Relaxed structures from a DFT study of B on C's site next to B on C's site in C (Fd-3m)

They can include metastable forms and reference structures, such as a clean host or a free molecule. Learned potentials proposed many of the starting structures, and made any amorphous part.

A periodic cell (B2C254), relaxed in DD-r2SCAN (17.3% exact exchange):
256
Lattice="-7.0916 7.0916 7.0916 7.0916 -7.0916 7.0916 7.0916 7.0916 -7.0916" pbc="T T T"
C 5.316 7.093 -5.317
C 9.75 4.43 -4.431
C 4.43 6.205 -4.432
C 7.962 6.19 -4.378
C 6.202 7.978 -4.431
C 7.09 3.542 -3.543
C 10.637 3.544 -3.545
C 5.314 5.318 -3.543
C 8.86 5.304 -3.53
C 7.076 7.088 -3.53
C 5.316 8.865 -3.545
C 9.75 2.658 -2.658
C 4.43 4.432 -2.659
C 4.43 7.978 -2.658
C 7.978 4.423 -2.65
C 6.195 6.206 -2.65
C 3.545 1.773 -1.775
C 10.636 1.772 -1.773
C 5.318 3.546 -1.774
C 8.863 3.54 -1.767
C 3.544 5.322 -1.774
C 7.089 5.317 -1.769
C 1.772 7.092 -1.773
C 5.312 7.091 -1.767
C 3.544 8.864 -1.773
C 2.659 0.887 -0.888
C 9.75 0.886 -0.886
C 4.433 2.661 -0.89
C 7.978 2.656 -0.884
C 11.521 2.659 -0.886
C 2.659 4.438 -0.892
C 6.204 4.432 -0.885
C 9.75 4.427 -0.88
C 0.886 6.206 -0.886
C 4.428 6.206 -0.884
C 7.976 6.204 -0.884
C 2.658 7.978 -0.886
C 6.199 7.978 -0.88
C 0.886 9.75 -0.886
C 4.431 9.749 -0.886
C 2.662 11.518 -0.892
C 7.092 0 0
C 10.636 0 0.001
C 1.768 1.788 -0.014
C 5.327 1.772 -0.009
C 8.864 1.771 0.002
C 12.406 1.775 0
C 7.092 3.546 0.001
C 10.635 3.544 0.003
C 3.544 3.555 -0.009
C 1.772 5.32 0
C 5.318 5.32 0.001
C 8.864 5.318 0.002
C 0 7.091 0.002
C 3.543 7.092 0.002
C 7.09 7.092 0.002
C 1.772 8.864 0.001
C 5.316 8.863 0.003
C 3.547 10.634 0
C 1.772 12.398 -0.012
C 6.206 -0.887 0.886
C 9.75 -0.886 0.887
C 13.293 -0.886 0.888
C 0.87 0.94 0.872
C 4.445 0.89 0.872
C 7.978 0.886 0.887
C 11.522 0.887 0.887
C 2.662 2.673 0.872
C 6.207 2.66 0.885
C 9.75 2.658 0.888
C 0.885 4.434 0.886
C 4.432 4.435 0.885
C 7.978 4.432 0.888
C -0.887 6.206 0.887
C 2.658 6.206 0.887
C 6.204 6.206 0.888
C 0.886 7.978 0.887
C 4.43 7.978 0.888
C -0.888 9.75 0.888
C 2.659 9.75 0.887
C 0.886 11.521 0.888
B 1.631 -0.141 1.632
C 3.56 1.788 1.719
C 7.092 -1.774 1.773
C 10.636 -1.773 1.774
C 5.32 0 1.773
C 8.864 0 1.773
C -0.015 1.788 1.77
C 7.092 1.773 1.773
C 10.636 1.773 1.774
C 1.771 3.548 1.773
C 8.864 3.545 1.774
C 5.324 3.552 1.77
C -0.002 5.32 1.773
C 3.545 5.32 1.773
C 7.092 5.32 1.773
C -1.774 7.092 1.773
C 1.772 7.092 1.773
C 5.317 7.092 1.774
C -0.001 8.864 1.774
C 3.545 8.864 1.774
C 1.773 10.636 1.774
C -0.014 12.398 1.773
C 9.75 -2.659 2.659
C 4.445 -0.902 2.663
C 7.978 -0.886 2.659
C 6.206 0.885 2.659
C 9.75 0.886 2.66
C 0.87 2.673 2.663
C 4.444 2.672 2.66
C 7.978 2.659 2.66
C 11.521 2.66 2.66
C -0.893 4.438 2.66
C 2.657 4.434 2.659
C 6.207 4.435 2.66
C 0.886 6.206 2.659
C 4.431 6.206 2.66
C -0.887 7.978 2.659
C 2.658 7.978 2.66
C 0.885 9.75 2.66
C 4.432 9.749 2.66
C -0.893 11.518 2.663
B 2.8 1.027 2.801
C 10.636 -3.546 3.546
C 5.327 -1.782 3.546
C 8.864 -1.772 3.545
C 7.092 0 3.546
C 10.636 0.001 3.546
C 5.32 1.772 3.546
C 8.863 1.772 3.546
C 3.544 3.548 3.546
C 7.092 3.546 3.545
C 10.636 3.546 3.546
C -0.01 3.555 3.546
C -1.776 5.322 3.545
C 1.772 5.32 3.546
C 5.318 5.32 3.545
C 0 7.092 3.545
C 3.544 7.091 3.546
C -1.774 8.864 3.546
C 1.773 8.864 3.546
C 5.318 8.864 3.546
C 3.56 -0.054 3.561
C 1.718 1.788 3.561
C 9.75 -4.432 4.431
C 4.433 -2.663 4.434
C 7.978 -2.658 4.43
C 2.662 -0.902 4.447
C 6.207 -0.889 4.433
C 9.75 -0.885 4.431
C 0.87 0.89 4.447
C 4.444 0.886 4.445
C 7.978 0.886 4.432
C -0.891 2.661 4.434
C 2.658 2.672 4.445
C 6.206 2.66 4.433
C 9.75 2.658 4.431
C -2.661 4.432 4.431
C 0.883 4.435 4.433
C 4.432 4.434 4.433
C 7.978 4.432 4.432
C -4.433 6.205 4.432
C -0.886 6.206 4.43
C 2.658 6.206 4.432
C 6.204 6.206 4.432
C -2.66 7.978 4.431
C 0.887 7.978 4.431
C 4.43 7.978 4.431
C -0.887 9.749 4.432
C 7.09 -5.316 5.316
C 5.318 -3.547 5.319
C 8.863 -3.54 5.313
C 3.544 -1.782 5.329
C 7.092 -1.773 5.319
C 1.771 0 5.321
C 5.324 -0.004 5.325
C -0.01 1.772 5.329
C 3.544 1.772 5.321
C 7.092 1.772 5.32
C -1.775 3.546 5.319
C 5.317 3.545 5.319
C 8.864 3.543 5.316
C 1.768 3.551 5.325
C -3.544 5.318 5.316
C -0.001 5.32 5.319
C 3.544 5.32 5.32
C 7.09 5.318 5.317
C -5.319 7.093 5.318
C -1.768 7.091 5.313
C 1.772 7.092 5.319
C 5.315 7.092 5.316
C 0.002 8.863 5.317
C 7.978 -4.423 6.196
C 6.204 -2.658 6.205
C 4.432 -0.889 6.209
C 2.657 0.885 6.207
C 6.207 0.886 6.209
C 0.883 2.66 6.209
C 4.432 2.66 6.208
C -0.886 4.432 6.205
C 2.658 4.435 6.209
C 6.205 4.433 6.206
C -2.651 6.206 6.196
C 0.886 6.206 6.206
C 4.43 6.206 6.205
C -0.882 7.978 6.2
C 6.198 7.982 6.2
C 7.089 -3.542 7.091
C 5.318 -1.773 7.094
C 3.545 0 7.093
C 1.772 1.773 7.093
C 5.318 1.772 7.093
C -0.001 3.546 7.094
C 3.544 3.546 7.093
C 7.09 3.544 7.091
C -1.77 5.317 7.091
C 1.772 5.32 7.093
C 5.316 5.318 7.091
C -3.532 7.088 7.078
C 7.078 7.092 7.08
C 6.195 -4.423 7.979
C 4.428 -2.658 7.98
C 2.658 -0.886 7.979
C 0.886 0.886 7.979
C 4.431 0.886 7.979
C -0.886 2.656 7.98
C 2.658 2.659 7.979
C -2.651 4.423 7.979
C 0.886 4.432 7.979
C 4.43 4.432 7.979
C -4.379 6.19 7.964
C 5.312 -3.54 8.865
C 3.543 -1.772 8.865
C 1.772 0 8.865
C 0 1.771 8.865
C 3.544 1.772 8.865
C -1.768 3.54 8.865
C 1.772 3.545 8.865
C 5.315 3.543 8.865
C -3.532 5.304 8.861
C 2.658 -2.659 9.751
C 0.886 -0.886 9.751
C 4.43 -0.885 9.751
C -0.887 0.886 9.751
C 2.658 0.886 9.751
C 0.887 2.658 9.751
C 4.43 2.658 9.751
C -0.882 4.427 9.752
C 1.772 -1.773 10.637
C -0.001 0 10.637
C 3.545 0.001 10.637
C 1.773 1.773 10.637
C 0.002 3.544 10.637
C 0.885 0.887 11.523
C -0.887 2.659 11.523
C 0.886 -0.886 13.295

A periodic cell (B2C254, charge -1, net moment 1 μB), relaxed in DD-r2SCAN (17.3% exact exchange):
256
Lattice="-7.0916 7.0916 7.0916 7.0916 -7.0916 7.0916 7.0916 7.0916 -7.0916" pbc="T T T"
C 6.205 6.207 -6.204
C 7.082 5.31 -5.31
C 5.319 7.092 -5.318
C 4.432 6.205 -4.432
C 7.955 6.183 -4.395
C 7.09 3.543 -3.544
C 5.315 5.318 -3.544
C 8.858 5.309 -3.534
C 3.545 7.092 -3.546
C 7.081 7.086 -3.534
C 2.659 2.66 -2.66
C 9.75 2.658 -2.659
C 4.43 4.433 -2.66
C 7.979 4.424 -2.652
C 6.197 6.207 -2.652
C 4.431 7.978 -2.659
C 3.545 1.773 -1.773
C 10.636 1.773 -1.773
C 5.318 3.546 -1.774
C 8.863 3.541 -1.768
C 3.544 5.321 -1.774
C 7.09 5.318 -1.77
C 1.772 7.092 -1.773
C 5.313 7.091 -1.768
C 3.545 8.864 -1.773
C 2.659 0.887 -0.886
C 9.751 0.886 -0.886
C 4.433 2.661 -0.889
C 7.979 2.657 -0.884
C 11.522 2.659 -0.886
C 2.66 4.437 -0.891
C 6.205 4.432 -0.885
C 9.751 4.427 -0.881
C 0.887 6.206 -0.886
C 4.429 6.207 -0.884
C 2.658 7.978 -0.886
C 6.2 7.979 -0.881
C 4.431 9.75 -0.886
C 0.886 9.75 -0.887
C 2.659 11.517 -0.893
C 7.092 0 0
C 10.637 0 0.001
C 1.767 1.785 -0.009
C 5.326 1.771 -0.007
C 8.864 1.771 0.002
C 12.407 1.775 -0.001
C 7.092 3.545 0.001
C 10.636 3.544 0.003
C 3.543 3.554 -0.007
C 1.772 5.32 0
C 5.318 5.32 0.001
C 0.002 7.092 0.002
C 3.544 7.092 0.002
C 1.773 8.865 0.001
C 5.316 8.863 0.003
C 0 10.638 0.001
C 3.547 10.635 -0.001
C 6.205 -0.886 0.887
C 9.75 -0.885 0.888
C 0.863 0.924 0.864
C 4.441 0.892 0.875
C 7.978 0.886 0.887
C 11.523 0.887 0.887
C 2.665 2.669 0.875
C 6.207 2.66 0.885
C 9.75 2.658 0.888
C 0.886 4.433 0.887
C 4.433 4.435 0.885
C 7.978 4.433 0.887
C -0.887 6.206 0.887
C 2.658 6.205 0.887
C 6.205 6.206 0.887
C 0.887 7.978 0.888
C 4.43 7.978 0.888
C -0.888 9.75 0.887
C 2.659 9.751 0.887
C 0.887 11.525 0.888
B 1.705 -0.067 1.706
C 3.568 1.795 1.736
C 7.092 -1.774 1.773
C 10.637 -1.773 1.773
C 5.318 0 1.773
C 8.864 0 1.773
C -0.01 1.785 1.767
C 7.091 1.773 1.773
C 10.637 1.772 1.774
C 1.772 3.545 1.773
C 8.864 3.546 1.774
C 5.325 3.553 1.773
C -0.001 5.32 1.773
C 3.545 5.319 1.773
C 7.093 5.321 1.774
C -1.774 7.092 1.773
C 1.773 7.092 1.773
C 5.318 7.092 1.774
C 0 8.865 1.773
C 3.545 8.864 1.774
C 1.773 10.638 1.774
C 2.659 -2.659 2.66
C 9.751 -2.659 2.659
C 4.441 -0.898 2.665
C 7.978 -0.886 2.659
C -0.887 0.887 2.66
C 6.204 0.886 2.659
C 9.75 0.886 2.659
B 2.726 0.954 2.727
C -2.661 2.66 2.66
C 0.874 2.669 2.665
C 4.441 2.668 2.651
C 7.977 2.659 2.659
C -0.892 4.437 2.66
C 2.658 4.432 2.659
C 6.209 4.436 2.658
C 0.886 6.205 2.659
C 4.431 6.205 2.659
C -0.887 7.978 2.659
C 2.659 7.978 2.659
C 0.886 9.751 2.66
C -0.894 11.517 2.66
C 3.545 -3.546 3.546
C 10.636 -3.546 3.546
C 5.326 -1.78 3.544
C 8.864 -1.771 3.544
C 7.091 0 3.546
C -1.774 1.773 3.546
C 5.317 1.771 3.545
C 8.864 1.772 3.545
C 3.544 3.545 3.545
C 7.092 3.546 3.546
C 10.636 3.545 3.545
C -0.008 3.554 3.544
C -1.775 5.321 3.545
C 1.772 5.319 3.546
C 5.319 5.319 3.546
C -3.547 7.092 3.546
C 0.001 7.092 3.544
C 3.544 7.092 3.545
C -1.774 8.864 3.546
C 1.773 8.864 3.546
C 5.318 8.864 3.545
C 3.568 -0.037 3.569
C 1.735 1.795 3.569
C 4.433 -2.662 4.434
C 7.979 -2.658 4.43
C 2.665 -0.898 4.442
C 6.207 -0.888 4.434
C 9.75 -0.885 4.431
C 0.874 0.892 4.442
C 4.441 0.878 4.442
C 7.977 0.886 4.432
C -0.89 2.661 4.434
C 2.65 2.668 4.442
C 6.204 2.658 4.432
C 9.75 2.657 4.43
C -2.66 4.433 4.431
C 0.884 4.435 4.434
C 4.431 4.432 4.432
C 7.978 4.432 4.432
C -4.433 6.205 4.432
C -0.885 6.207 4.43
C 2.659 6.205 4.432
C 6.204 6.205 4.432
C -2.659 7.978 4.431
C 0.887 7.978 4.431
C 4.43 7.977 4.43
C -0.887 9.75 4.432
C 7.09 -5.317 5.316
C 5.318 -3.547 5.319
C 8.863 -3.541 5.314
C 3.543 -1.78 5.327
C 7.092 -1.772 5.319
C 1.772 0 5.318
C 5.325 0 5.326
C -0.008 1.771 5.327
C 3.544 1.771 5.318
C 7.092 1.773 5.32
C -1.774 3.546 5.319
C 5.318 3.545 5.319
C 8.865 3.542 5.315
C 1.772 3.553 5.326
C -3.545 5.318 5.316
C 0 5.32 5.319
C 3.545 5.319 5.32
C 7.092 5.32 5.319
C -5.319 7.092 5.319
C -1.769 7.091 5.314
C 1.773 7.092 5.319
C 5.314 7.093 5.315
C 0.002 8.863 5.317
C 7.979 -4.425 6.198
C 6.205 -2.658 6.205
C 0.886 -0.886 6.206
C 4.433 -0.888 6.208
C 2.658 0.886 6.205
C 6.209 0.885 6.209
C 0.884 2.66 6.208
C 4.431 2.658 6.205
C -0.886 4.432 6.205
C 2.658 4.436 6.209
C 6.205 4.433 6.206
C -6.204 6.207 6.206
C -2.652 6.207 6.198
C 0.886 6.206 6.206
C 4.431 6.205 6.205
C -0.882 7.979 6.2
C 6.197 7.978 6.198
C 7.082 -7.083 7.083
C 7.09 -3.543 7.091
C 1.772 -1.774 7.093
C 5.318 -1.772 7.093
C -0.001 0 7.093
C 3.545 0 7.092
C 1.772 1.773 7.092
C 5.319 1.773 7.092
C 0 3.545 7.093
C 3.545 3.546 7.092
C -5.31 5.31 7.083
C -1.771 5.318 7.091
C 1.773 5.321 7.094
C 5.319 5.32 7.093
C -3.535 7.086 7.082
C 6.197 -4.425 7.98
C 4.429 -2.658 7.98
C 2.658 -0.886 7.979
C 0.886 0.886 7.979
C 4.431 0.886 7.978
C -0.885 2.657 7.98
C 2.659 2.659 7.978
C -2.652 4.424 7.98
C 0.886 4.433 7.979
C 4.431 4.432 7.979
C -4.396 6.183 7.956
C 5.313 -3.541 8.864
C 3.544 -1.771 8.865
C 1.773 0 8.865
C 0.001 1.771 8.865
C 3.544 1.772 8.865
C -1.769 3.541 8.864
C 1.773 3.546 8.865
C 5.314 3.542 8.866
C -3.535 5.309 8.859
C 2.658 -2.659 9.751
C 0.887 -0.885 9.751
C 4.43 -0.885 9.751
C -0.887 0.886 9.751
C 2.659 0.886 9.751
C -2.659 2.658 9.751
C 0.887 2.658 9.751
C 4.43 2.657 9.751
C -0.882 4.427 9.752
C 1.773 -1.773 10.638
C 0 0 10.638
C 1.773 1.772 10.637
C 0.002 3.544 10.636
C 0.886 0.887 11.524
C -0.887 2.659 11.523

A periodic cell (B2C254, charge -2), relaxed in DD-r2SCAN (17.3% exact exchange):
256
Lattice="-7.0916 7.0916 7.0916 7.0916 -7.0916 7.0916 7.0916 7.0916 -7.0916" pbc="T T T"
C 6.209 6.206 -6.204
C 7.088 5.315 -5.31
C 5.32 7.092 -5.318
C 4.432 6.205 -4.432
C 7.948 6.189 -4.403
C 7.091 3.545 -3.545
C 10.634 3.541 -3.541
C 5.316 5.318 -3.544
C 8.856 5.315 -3.543
C 3.545 7.091 -3.546
C 7.08 7.08 -3.534
C 5.318 8.863 -3.547
C 6.205 2.659 -2.66
C 9.752 2.656 -2.655
C 4.431 4.433 -2.659
C 7.981 4.428 -2.654
C 2.659 6.205 -2.659
C 4.43 7.978 -2.658
C 6.194 6.209 -2.649
C 3.542 1.778 -1.778
C 7.092 1.772 -1.772
C 10.635 1.771 -1.771
C 5.318 3.546 -1.772
C 8.863 3.542 -1.769
C 3.544 5.318 -1.772
C 7.089 5.318 -1.771
C 1.772 7.091 -1.773
C 5.312 7.089 -1.767
C 3.545 8.863 -1.774
C 2.667 0.89 -0.889
C 6.207 0.887 -0.888
C 9.751 0.885 -0.885
C 4.432 2.66 -0.887
C 7.979 2.658 -0.884
C 11.522 2.659 -0.886
C 2.659 4.432 -0.886
C 6.205 4.433 -0.885
C 0.887 6.205 -0.885
C 4.428 6.206 -0.883
C 2.658 7.978 -0.886
C 6.203 7.978 -0.885
C 4.431 9.751 -0.885
C 2.647 11.513 -0.898
C 7.09 0 0
C 10.637 0 0.001
C 1.764 1.776 -0.004
C 5.323 1.778 0.004
C 8.864 1.772 0.002
C 3.544 3.544 0.002
C 7.093 3.547 0.002
C 1.772 5.318 0.001
C 5.317 5.318 0.002
C 0.001 7.092 0.002
C 3.543 7.091 0.002
C 1.773 8.865 0
C 1.756 12.381 -0.029
C 6.203 -0.887 0.887
C 9.75 -0.886 0.887
C 0.857 0.915 0.87
C 4.435 0.89 0.878
C 7.977 0.886 0.887
C 11.524 0.886 0.887
C 2.657 2.655 0.888
C 6.208 2.663 0.885
C 9.75 2.659 0.887
C 0.886 4.432 0.887
C 4.432 4.432 0.887
C 7.979 4.434 0.886
C -0.887 6.205 0.887
C 2.658 6.205 0.887
C 6.205 6.205 0.887
C 0.887 7.978 0.887
C 4.431 7.978 0.887
C 2.659 9.753 0.887
C 0.882 11.521 0.878
C 7.09 -1.773 1.773
C 10.637 -1.772 1.773
B 1.751 0.021 1.794
C 5.314 -0.001 1.772
C 8.864 -0.001 1.773
C -0.012 1.784 1.762
C 3.549 1.776 1.782
C 7.091 1.773 1.773
C 10.637 1.773 1.773
C 1.772 3.544 1.773
C 5.322 3.549 1.774
C 8.864 3.546 1.773
C 0 5.319 1.773
C 3.545 5.318 1.773
C 7.092 5.32 1.773
C -1.774 7.091 1.773
C 1.773 7.092 1.773
C 5.318 7.092 1.773
C 0 8.865 1.773
C 3.545 8.865 1.773
C 1.774 10.642 1.772
C 2.667 -2.662 2.664
C 6.207 -2.661 2.661
C 9.751 -2.658 2.658
C 4.435 -0.895 2.664
C 7.977 -0.886 2.659
C -0.887 0.887 2.66
C 2.675 0.915 2.689
C 6.203 0.885 2.658
C 9.75 0.885 2.658
C 0.886 2.659 2.66
C 4.436 2.664 2.656
C 7.977 2.658 2.658
C -0.888 4.433 2.659
C 2.658 4.432 2.66
C 6.206 4.434 2.658
C -2.66 6.206 2.66
C 0.888 6.206 2.658
C 4.43 6.205 2.658
C -0.886 7.978 2.658
C 2.659 7.978 2.659
C 0.887 9.753 2.658
C -0.892 11.519 2.656
C 7.092 -3.546 3.546
C 10.635 -3.545 3.544
C 8.864 -1.772 3.545
C 3.549 0.008 3.549
C 7.091 0 3.546
C 5.319 1.773 3.546
C 8.865 1.769 3.542
C 0 3.546 3.545
C 3.546 3.548 3.548
C 7.092 3.546 3.545
C 10.637 3.545 3.545
C -1.772 5.319 3.545
C 1.773 5.319 3.546
C 5.317 5.32 3.544
C -3.546 7.091 3.547
C 0.003 7.091 3.542
C 3.544 7.092 3.545
C -1.774 8.864 3.545
C 1.772 8.865 3.546
C 5.318 8.864 3.546
C 5.323 -1.77 3.551
C 1.784 1.784 3.557
C 6.205 -4.433 4.432
C 9.752 -4.429 4.429
C 4.432 -2.66 4.433
C 7.979 -2.658 4.431
C 2.657 -0.885 4.428
C 6.208 -0.888 4.436
C 0.886 0.887 4.432
C 4.436 0.883 4.438
C 7.977 0.885 4.431
C -0.887 2.659 4.432
C 2.655 2.67 4.443
C 6.205 2.659 4.432
C 9.748 2.653 4.426
C -2.661 4.433 4.433
C 0.886 4.433 4.434
C 4.431 4.433 4.432
C 7.977 4.43 4.43
C -4.433 6.205 4.434
C -0.881 6.207 4.426
C 2.659 6.205 4.432
C 6.201 6.204 4.429
C -2.658 7.979 4.43
C 0.887 7.978 4.431
C 4.43 7.977 4.431
C 7.091 -5.318 5.318
C 5.318 -3.545 5.319
C 8.863 -3.542 5.315
C 3.544 -1.771 5.317
C 7.093 -1.772 5.32
C 1.772 0 5.317
C 5.322 0.001 5.323
C 0.001 1.772 5.319
C 3.546 1.775 5.321
C 7.092 1.772 5.319
C -1.774 3.546 5.319
C 5.318 3.546 5.319
C 8.867 3.536 5.309
C 1.774 3.552 5.325
C -3.546 5.318 5.319
C 0.001 5.319 5.318
C 3.546 5.32 5.32
C 7.086 5.322 5.314
C -5.318 7.09 5.323
C -1.763 7.088 5.309
C 1.772 7.091 5.319
C 5.314 7.093 5.315
C 7.981 -4.427 6.201
C 2.659 -2.659 6.205
C 6.205 -2.658 6.206
C 0.886 -0.886 6.205
C 4.432 -0.886 6.205
C 2.658 0.886 6.205
C 6.206 0.885 6.207
C 0.886 2.66 6.207
C 4.431 2.659 6.206
C 7.977 2.657 6.204
C -0.887 4.433 6.206
C 2.658 4.436 6.209
C 6.204 4.432 6.205
C -2.649 6.217 6.194
C 0.886 6.206 6.206
C 4.432 6.205 6.205
C 7.974 6.197 6.203
C 6.2 7.975 6.201
C 7.088 -7.083 7.088
C 5.316 -5.317 7.091
C 3.544 -3.545 7.092
C 7.089 -3.544 7.091
C 1.772 -1.772 7.092
C 5.317 -1.772 7.092
C 0 -0.001 7.092
C 3.545 0 7.092
C -1.772 1.772 7.092
C 1.773 1.773 7.092
C 5.317 1.771 7.093
C -3.546 3.546 7.092
C 0.001 3.545 7.092
C 3.546 3.547 7.093
C 7.086 3.541 7.095
C -1.774 5.318 7.092
C 1.773 5.32 7.094
C 5.32 5.32 7.093
C -3.517 7.108 7.063
C 6.194 -4.422 7.982
C 4.428 -2.656 7.979
C 2.658 -0.886 7.978
C 0.888 0.885 7.979
C 4.43 0.885 7.978
C -0.881 2.653 7.98
C 2.659 2.659 7.978
C 6.201 2.656 7.977
C -2.649 4.421 7.99
C 0.886 4.433 7.979
C 4.432 4.432 7.978
B -4.412 6.184 7.957
C 5.312 -3.54 8.863
C 3.543 -1.771 8.864
C 1.773 -0.001 8.865
C 0.003 1.769 8.864
C 3.544 1.772 8.865
C -1.763 3.536 8.861
C 1.772 3.546 8.865
C 5.314 3.542 8.866
C -3.517 5.29 8.881
C 4.43 2.658 9.75
C 4.43 -4.431 9.751
C 2.658 -2.659 9.751
C 0.887 -0.886 9.752
C -0.886 0.885 9.752
C 2.659 0.886 9.752
C -2.658 2.657 9.752
C 0.887 2.658 9.752
C 1.773 -1.773 10.638
C 0 0 10.638
C 1.773 1.773 10.638
C 0.887 0.885 11.526
